Relaxed surfaces of Cu4ZnCdGe2O8 (Pbcm)

Miller indices refer to the conventional cell with roughly a = 12.7 Å, b = 5.1 Å, c = 11.5 Å. A slab's termination, or an adsorbate's site, needn't be the most stable one. Unless it was free, the lattice is the bulk crystal's, which may come from another functional.

A (010) slab (8 Cd, 32 Cu, 16 Ge, 64 O and 8 Zn atoms), relaxed in r2SCAN:
128
Lattice="11.4968 0 0 0 12.6377 0 0 0 23.9959" pbc="T T F"
O 6.709 2.431 7.318
O 10.536 2.431 7.318
O 6.831 5.148 7.341
O 10.414 5.148 7.341
O 6.726 9.094 7.255
O 10.519 9.094 7.255
Cu 8.623 2.463 7.4
Cu 8.623 5.098 7.408
Cu 8.623 9.17 7.352
O 6.807 11.771 7.421
O 10.439 11.771 7.421
Cu 8.623 11.764 7.491
Cd 6.107 7.111 7.88
Cd 11.138 7.111 7.88
Zn 6.013 0.766 8.123
Zn 11.232 0.766 8.123
Ge 5.96 3.805 8.21
Ge 11.286 3.805 8.21
Ge 5.942 10.394 8.244
Ge 11.303 10.394 8.244
O 1.065 5.084 8.577
O 4.683 5.084 8.577
Cu 2.874 4.939 8.671
O 1.031 11.7 8.777
O 4.718 11.7 8.777
Cu 2.874 11.624 8.882
O 0.995 2.376 9.08
O 4.753 2.376 9.08
O 0.992 8.969 9.054
O 4.756 8.969 9.054
Cu 2.874 2.383 9.191
Cu 2.874 9.037 9.172
O 6.752 3.708 9.876
Cu 8.623 3.675 9.92
O 10.493 3.708 9.876
O 6.755 10.267 9.896
Cu 8.623 10.288 9.924
O 10.49 10.267 9.896
O 6.783 0.912 10.014
Cu 8.623 0.932 10.037
O 10.462 0.912 10.014
O 6.797 7.448 10.025
O 10.449 7.448 10.025
Cu 8.623 7.521 10.047
Cd 0.228 5.589 10.643
Cd 5.52 5.589 10.643
Ge 0.032 2.267 10.733
Ge 5.716 2.267 10.733
Ge 0.03 8.803 10.706
Ge 5.718 8.803 10.706
Zn 0.087 11.933 10.707
Zn 5.661 11.933 10.707
O 1.041 0.898 11.499
Cu 2.874 0.913 11.521
O 4.708 0.898 11.499
O 1.065 7.475 11.472
O 4.683 7.475 11.472
Cu 2.874 7.569 11.518
O 0.999 10.238 11.62
O 4.749 10.238 11.62
Cu 2.874 10.255 11.627
Cu 2.874 3.6 11.666
O 1.013 3.653 11.654
O 4.736 3.653 11.654
O 6.761 8.984 12.342
Cu 8.623 9.037 12.329
O 10.484 8.984 12.342
O 6.748 2.4 12.376
Cu 8.623 2.383 12.369
O 10.497 2.4 12.376
Cu 8.623 5.069 12.478
O 6.813 5.162 12.524
O 10.432 5.162 12.524
O 6.789 11.739 12.497
Cu 8.623 11.725 12.475
O 10.456 11.739 12.497
Zn 5.836 0.705 13.289
Zn 11.41 0.705 13.289
Ge 5.779 3.834 13.29
Ge 11.467 3.834 13.29
Ge 5.781 10.371 13.263
Ge 11.465 10.371 13.263
Cd 5.977 7.048 13.353
Cd 11.268 7.048 13.353
Cu 2.874 5.116 13.949
O 1.048 5.19 13.971
O 4.7 5.19 13.971
O 1.035 11.726 13.982
Cu 2.874 11.706 13.958
O 4.714 11.726 13.982
Cu 2.874 2.35 14.072
O 1.007 2.371 14.1
O 4.742 2.371 14.1
O 1.004 8.93 14.119
O 4.745 8.93 14.119
Cu 2.874 8.963 14.076
Cu 8.623 3.601 14.824
Cu 8.623 10.254 14.805
O 6.741 3.669 14.942
O 10.505 3.669 14.942
O 6.743 10.261 14.916
O 10.502 10.261 14.916
Cu 8.623 1.013 15.114
O 6.779 0.937 15.219
O 10.466 0.937 15.219
Cu 8.623 7.699 15.325
O 6.814 7.554 15.419
O 10.432 7.554 15.419
Ge 0.194 2.244 15.752
Ge 5.555 2.244 15.752
Ge 0.211 8.833 15.786
Ge 5.537 8.833 15.786
Zn 0.264 11.872 15.873
Zn 5.484 11.872 15.873
Cd 0.358 5.526 16.116
Cd 5.39 5.526 16.116
Cu 2.874 0.873 16.505
O 1.058 0.867 16.575
O 4.69 0.867 16.575
Cu 2.874 3.468 16.644
Cu 2.874 7.54 16.588
Cu 2.874 10.175 16.596
O 0.978 3.544 16.741
O 4.771 3.544 16.741
O 1.083 7.489 16.655
O 4.666 7.489 16.655
O 0.961 10.206 16.678
O 4.787 10.206 16.678

A (100) slab (4 Cd, 16 Cu, 8 Ge, 32 O and 4 Zn atoms), relaxed in r2SCAN:
64
Lattice="5.1516 0 0 0 11.4968 0 0 0 25.4788" pbc="T T F"
Cd 1.288 0 7.279
Cd 1.288 5.748 7.279
O 4.621 1.056 7.573
O 4.621 4.692 7.573
O 3.107 6.805 7.573
O 3.107 10.441 7.573
Cu 4.688 2.874 7.729
Cu 3.04 8.623 7.729
Ge 3.864 0 8.914
Ge 3.864 5.748 8.914
O 2.252 1.018 9.118
O 2.252 4.731 9.118
O 0.323 6.766 9.118
O 0.323 10.479 9.118
Cu 2.253 2.874 9.177
Cu 0.323 8.623 9.177
O 4.803 0.999 10.355
Cu 4.812 2.874 10.378
O 4.803 4.749 10.355
O 2.924 6.747 10.355
Cu 2.915 8.623 10.378
O 2.924 10.498 10.355
Ge 1.288 0 10.502
Ge 1.288 5.748 10.502
O 2.054 1.035 11.85
Cu 2.041 2.874 11.844
O 2.054 4.713 11.85
O 0.522 6.783 11.85
Cu 0.535 8.623 11.844
O 0.522 10.462 11.85
Zn 3.864 0 12.007
Zn 3.864 5.748 12.007
Zn 1.288 0 13.472
Zn 1.288 5.748 13.472
O 4.629 1.035 13.629
Cu 4.617 2.874 13.635
O 4.629 4.713 13.629
O 3.098 6.783 13.629
Cu 3.111 8.623 13.635
O 3.098 10.462 13.629
Ge 3.864 0 14.977
Ge 3.864 5.748 14.977
O 2.227 0.999 15.124
Cu 2.236 2.874 15.1
O 2.227 4.749 15.124
O 0.349 6.747 15.124
Cu 0.34 8.623 15.1
O 0.349 10.498 15.124
Cu 4.829 2.874 16.302
Cu 2.898 8.623 16.302
O 4.828 1.018 16.36
O 4.828 4.731 16.36
O 2.899 6.766 16.36
O 2.899 10.479 16.36
Ge 1.288 0 16.565
Ge 1.288 5.748 16.565
Cu 2.112 2.874 17.75
Cu 0.464 8.623 17.75
O 2.045 1.056 17.906
O 2.045 4.692 17.906
O 0.531 6.805 17.906
O 0.531 10.441 17.906
Cd 3.864 0 18.2
Cd 3.864 5.748 18.2

A (210) slab (12 Cd, 48 Cu, 24 Ge, 96 O and 12 Zn atoms), relaxed in r2SCAN:
192
Lattice="11.4968 0 0 0 16.3054 0 0 0 26.3559" pbc="T T F"
O 1.028 16.19 7.399
O 4.721 16.19 7.399
Cu 2.874 16.15 7.489
O 1.003 8.284 7.601
O 4.746 8.284 7.601
Cd 0.007 1.859 7.675
Cd 5.742 1.859 7.675
Cu 2.874 8.262 7.71
Zn 5.764 9.952 7.949
Zn 11.482 9.952 7.949
O 6.807 3.699 8.236
O 10.438 3.699 8.236
O 6.777 11.598 8.198
O 10.468 11.598 8.198
Cu 8.623 11.569 8.327
Cu 8.623 3.683 8.359
O 1.028 13.564 8.469
O 4.72 13.564 8.469
O 1.019 5.639 8.56
O 4.729 5.639 8.56
Cu 2.874 5.651 8.649
Cu 2.874 13.565 8.557
Ge 0.225 15.224 8.729
Ge 5.523 15.224 8.729
O 6.821 0.239 8.838
O 10.424 0.239 8.838
Cu 8.623 0.15 8.908
Ge 0.214 7.267 8.906
Ge 5.535 7.267 8.906
O 6.805 8.621 9.06
O 10.44 8.621 9.06
Cu 8.623 8.588 9.174
O 1.078 2.941 9.358
O 4.67 2.941 9.358
O 1.052 10.821 9.422
O 4.696 10.821 9.422
Cu 2.874 3.006 9.461
Cu 2.874 10.82 9.502
Ge 5.778 4.421 9.602
Ge 11.467 4.421 9.602
Ge 5.752 12.359 9.556
Ge 11.494 12.359 9.556
Cu 8.623 13.936 9.658
O 6.765 13.99 9.663
O 10.48 13.99 9.663
O 6.751 6.056 9.819
O 10.494 6.056 9.819
Cu 8.623 6.049 9.876
O 1.053 15.831 10.215
O 4.695 15.831 10.215
Cu 2.874 15.735 10.283
O 1.035 7.825 10.418
O 4.713 7.825 10.418
Cu 2.874 7.825 10.464
Cd 5.768 1.474 10.648
Cd 11.477 1.474 10.648
Zn 5.812 9.559 10.75
Zn 11.433 9.559 10.75
O 6.753 3.512 11.05
O 10.492 3.512 11.05
O 6.752 11.408 11.001
Cu 8.623 11.408 11.007
O 10.493 11.408 11.001
Cu 8.623 3.545 11.067
O 0.98 12.848 11.228
O 4.768 12.848 11.228
Cu 2.874 12.859 11.212
O 0.997 4.919 11.308
Cu 2.874 4.932 11.325
O 4.751 4.919 11.308
Cd 6.016 14.884 11.719
Cd 11.229 14.884 11.719
Zn 5.774 6.771 11.776
Zn 11.471 6.771 11.776
O 6.789 8.515 12.232
O 10.456 8.515 12.232
Cu 8.623 8.518 12.253
O 6.833 0.573 12.372
O 10.413 0.573 12.372
Cu 8.623 0.659 12.424
Cu 2.874 10.203 12.432
O 0.999 10.227 12.468
O 4.749 10.227 12.468
O 1.003 2.333 12.564
O 4.746 2.333 12.564
Cu 2.874 2.37 12.581
Ge 0.012 11.901 12.581
Ge 5.737 11.901 12.581
Ge 0.015 3.98 12.65
Ge 5.733 3.98 12.65
O 6.785 5.498 12.948
Cu 8.623 5.474 12.943
O 10.46 5.498 12.948
Cu 8.623 13.283 13.004
O 6.819 13.35 13.004
O 10.426 13.35 13.004
O 1.037 7.581 13.408
Cu 2.874 7.605 13.413
O 4.712 7.581 13.408
O 1.071 16.035 13.352
O 4.678 16.035 13.352
Cu 2.874 16.102 13.351
Ge 5.764 9.1 13.706
Ge 11.482 9.1 13.706
Ge 5.76 1.178 13.775
Ge 11.485 1.178 13.775
O 6.751 10.747 13.792
Cu 8.623 10.71 13.775
O 10.494 10.747 13.792
O 6.748 2.853 13.887
Cu 8.623 2.877 13.923
O 10.497 2.853 13.887
Cu 2.874 12.42 13.932
O 1.084 12.506 13.984
O 4.664 12.506 13.984
O 1.04 4.565 14.124
Cu 2.874 4.562 14.103
O 4.708 4.565 14.124
Zn 0.026 6.308 14.58
Zn 5.723 6.308 14.58
Cd 0.267 14.501 14.637
Cd 5.481 14.501 14.637
Cu 8.623 8.148 15.031
O 6.746 8.16 15.048
O 10.499 8.16 15.048
O 6.728 0.232 15.128
Cu 8.623 0.221 15.143
O 10.517 0.232 15.128
Cu 2.874 1.672 15.348
Cu 2.874 9.535 15.289
O 1.005 9.567 15.306
O 4.744 9.567 15.306
O 1.004 1.672 15.354
O 4.745 1.672 15.354
Zn 0.064 3.521 15.606
Zn 5.684 3.521 15.606
Cd 0.02 11.606 15.708
Cd 5.729 11.606 15.708
O 6.783 5.255 15.938
Cu 8.623 5.255 15.892
O 10.462 5.255 15.938
O 6.801 13.555 16.141
Cu 8.623 13.65 16.073
O 10.444 13.555 16.141
O 1.003 7.024 16.537
Cu 2.874 7.031 16.48
O 4.745 7.024 16.537
O 1.016 15.395 16.693
Cu 2.874 15.449 16.698
O 4.732 15.395 16.693
Ge 0.003 0.721 16.8
Ge 5.745 0.721 16.8
Ge 0.03 8.659 16.753
Ge 5.718 8.659 16.753
O 6.801 2.259 16.934
Cu 8.623 2.26 16.854
O 10.444 2.259 16.934
Cu 8.623 10.073 16.895
O 6.826 10.138 16.998
O 10.419 10.138 16.998
Cu 2.874 4.492 17.182
O 1.056 4.459 17.296
O 4.692 4.459 17.296
Ge 5.962 5.813 17.45
Ge 11.283 5.813 17.45
Cu 2.874 12.929 17.448
O 1.072 12.841 17.518
O 4.676 12.841 17.518
Ge 5.974 14.161 17.627
Ge 11.272 14.161 17.627
Cu 8.623 7.429 17.707
O 6.768 7.44 17.796
O 10.477 7.44 17.796
Cu 8.623 15.82 17.799
O 6.776 15.821 17.887
O 10.469 15.821 17.887
Cu 2.874 1.511 18.029
Cu 2.874 9.396 17.997
O 1.058 9.38 18.12
O 4.69 9.38 18.12
O 1.029 1.482 18.158
O 4.72 1.482 18.158
Zn 0.015 3.128 18.407
Zn 5.733 3.128 18.407
Cu 8.623 4.817 18.646
Cd 5.755 11.22 18.681
Cd 11.49 11.22 18.681
O 6.751 4.796 18.755
O 10.494 4.796 18.755
Cu 8.623 13.236 18.867
O 6.776 13.195 18.957
O 10.469 13.195 18.957

A (110) slab (12 Cd, 48 Cu, 24 Ge, 96 O and 12 Zn atoms), relaxed in r2SCAN:
192
Lattice="11.4968 0 0 0 13.6474 0 0 0 28.5275" pbc="T T F"
O 6.792 3.434 6.247
O 10.453 3.434 6.247
Cu 8.623 3.337 6.446
Ge 5.778 2.919 7.504
Ge 11.468 2.919 7.504
O 1.023 1.481 7.702
O 4.726 1.481 7.702
Cu 2.874 1.535 7.853
O 6.776 13.228 8.024
O 10.469 13.228 8.024
O 0.948 4.303 8.186
O 4.8 4.303 8.186
Zn 5.772 11.529 8.216
Zn 11.473 11.529 8.216
Cu 8.623 13.243 8.152
Cu 2.874 4.173 8.269
Cd 5.857 6.289 8.424
Cd 11.388 6.289 8.424
O 1.031 9.897 8.355
O 4.718 9.897 8.355
O 6.787 8.184 8.51
O 10.458 8.184 8.51
Cu 2.874 9.947 8.481
Cu 8.623 8.14 8.669
Cu 8.623 2.213 8.936
O 6.753 2.278 8.908
O 10.493 2.278 8.908
Ge 5.762 0.584 9.185
Ge 11.483 0.584 9.185
O 1.063 12.767 9.406
O 4.685 12.767 9.406
Cu 2.874 12.751 9.463
Ge 0.019 9.139 9.732
Ge 5.729 9.139 9.732
O 6.81 10.678 9.729
O 10.436 10.678 9.729
Cu 8.623 10.664 9.799
O 1.022 7.484 10.099
O 4.726 7.484 10.099
Cu 2.874 7.547 10.186
Cd 0.128 3.728 10.405
Cd 5.621 3.728 10.405
O 6.793 5.687 10.409
O 10.452 5.687 10.409
Cu 8.623 5.781 10.443
O 1.004 1.582 10.533
O 4.744 1.582 10.533
Cu 2.874 1.514 10.556
O 6.737 0.124 10.772
Cu 8.623 0.081 10.782
O 10.508 0.124 10.772
Zn 0.037 11.843 11.041
Zn 5.712 11.843 11.041
O 1.021 10.057 11.113
Cu 2.874 10.056 11.132
O 4.727 10.057 11.113
Cu 8.623 8.346 11.319
O 6.738 8.353 11.312
O 10.507 8.353 11.312
Ge 5.759 6.757 11.579
Ge 11.486 6.757 11.579
O 1.07 5.233 11.735
O 4.678 5.233 11.735
Cu 2.874 5.306 11.773
Cu 8.623 2.533 11.905
O 6.816 2.609 11.967
O 10.429 2.609 11.967
Ge 5.759 1.085 12.131
Ge 11.486 1.085 12.131
O 1.004 13.1 12.483
Cu 2.874 13.081 12.491
O 4.744 13.1 12.483
Cu 8.623 11.416 12.747
Zn 5.77 9.569 12.792
Zn 11.475 9.569 12.792
O 6.787 11.393 12.751
O 10.459 11.393 12.751
O 1.008 7.655 12.997
Cu 2.874 7.691 13.009
O 4.741 7.655 12.997
O 1.068 2.125 13.233
Cu 2.874 2.05 13.207
O 4.68 2.125 13.233
O 6.757 6.243 13.167
O 10.488 6.243 13.167
Cu 8.623 6.312 13.176
Cd 5.825 4.14 13.345
Cd 11.42 4.14 13.345
Cu 8.623 0.308 13.585
O 6.748 0.351 13.604
O 10.497 0.351 13.604
Ge 5.754 12.351 13.971
Ge 11.492 12.351 13.971
O 1.03 10.806 14.14
Cu 2.874 10.822 14.132
O 4.718 10.806 14.14
O 6.779 8.71 14.387
Cu 8.623 8.694 14.396
O 10.466 8.71 14.387
Ge 0.005 7.166 14.556
Ge 5.743 7.166 14.556
O 1 5.518 14.924
O 4.748 5.518 14.924
Cu 2.874 5.561 14.942
Cd 0.077 1.729 15.182
Cd 5.672 1.729 15.182
O 6.816 3.744 15.295
O 10.429 3.744 15.295
Cu 8.623 3.819 15.321
Cu 2.874 13.204 15.351
O 1.009 13.273 15.36
O 4.74 13.273 15.36
Cu 8.623 11.825 15.518
O 6.756 11.861 15.53
O 10.489 11.861 15.53
Zn 0.021 9.947 15.735
Zn 5.727 9.947 15.735
O 1.038 8.123 15.776
Cu 2.874 8.1 15.781
O 4.71 8.123 15.776
O 6.752 6.416 16.045
Cu 8.623 6.435 16.036
O 10.493 6.416 16.045
Ge 0.011 4.784 16.397
Ge 5.737 4.784 16.397
O 1.068 3.26 16.56
Cu 2.874 3.336 16.622
O 4.681 3.26 16.56
O 6.819 0.636 16.792
Cu 8.623 0.563 16.754
O 10.427 0.636 16.792
Ge 0.011 12.759 16.949
Ge 5.737 12.759 16.949
O 0.989 11.163 17.215
Cu 2.874 11.17 17.208
O 4.759 11.163 17.215
O 6.77 9.459 17.414
Cu 8.623 9.461 17.395
O 10.475 9.459 17.414
Zn 5.785 7.674 17.486
Zn 11.46 7.674 17.486
Cu 2.874 5.788 17.745
O 0.989 5.745 17.755
O 4.759 5.745 17.755
O 6.753 4.287 17.995
O 10.492 4.287 17.995
Cu 8.623 4.355 17.971
Cu 2.874 0.088 18.085
O 1.045 0.182 18.118
O 4.704 0.182 18.118
Cd 5.876 2.141 18.122
Cd 11.369 2.141 18.122
Cu 8.623 11.969 18.342
O 6.77 12.032 18.428
O 10.475 12.032 18.428
Cu 2.874 8.852 18.729
O 1.061 8.838 18.798
O 4.687 8.838 18.798
Ge 5.768 10.378 18.796
Ge 11.478 10.378 18.796
O 6.812 6.749 19.122
O 10.433 6.749 19.122
Cu 8.623 6.765 19.065
Ge 0.014 5.285 19.342
Ge 5.734 5.285 19.342
O 1.004 3.591 19.62
O 4.744 3.591 19.62
Cu 2.874 3.656 19.592
Cu 2.874 11.376 19.859
Cu 8.623 9.569 20.046
O 1.038 11.332 20.018
O 4.71 11.332 20.018
Cd 0.109 13.228 20.103
Cd 5.64 13.228 20.103
O 6.779 9.62 20.172
O 10.466 9.62 20.172
O 6.696 1.566 20.342
O 10.549 1.566 20.342
Cu 8.623 1.696 20.259
Zn 0.024 7.987 20.311
Zn 5.725 7.987 20.311
Cu 2.874 6.273 20.376
O 1.028 6.288 20.504
O 4.72 6.288 20.504
Cu 8.623 4.334 20.674
O 6.771 4.388 20.825
O 10.474 4.388 20.825
Ge 0.029 2.95 21.024
Ge 5.719 2.95 21.024
Cu 2.874 2.532 22.082
O 1.044 2.435 22.28
O 4.704 2.435 22.28
